Relaxed crystal structures

RbGdF4 (P4/mmm), relaxed in r2SCAN:
{"group": "P4/mmm", "cell": {"a": 3.917, "c": 6.552}, "sites": [["Rb", "1a", 0, 0, 0], ["Gd", "1d", 0.5, 0.5, 0.5], ["F", "4i", 0, 0.5, 0.3046]]}

RbBF4 (I-42m), relaxed in r2SCAN:
{"group": "I-42m", "cell": {"a": 5.475, "c": 7.048}, "sites": [["Rb", "2b", 0, 0, 0.5], ["B", "2a", 0, 0, 0], ["F", "8i", 0.1473, 0.1473, 0.1158]]}

RbBF4 (I-4), relaxed in r2SCAN:
{"group": "I-4", "cell": {"a": 6.473, "c": 4.233}, "sites": [["Rb", "2d", 0, 0.5, 0.75], ["B", "2a", 0, 0, 0], ["F", "8g", 0.0769, 0.1609, 0.1887]]}

RbBF4 (I-4), relaxed in HSE06:
{"group": "I-4", "cell": {"a": 6.578, "c": 4.559}, "sites": [["Rb", "2d", 0, 0.5, 0.75], ["B", "2a", 0, 0, 0], ["F", "8g", 0.0813, 0.155, 0.1744]]}
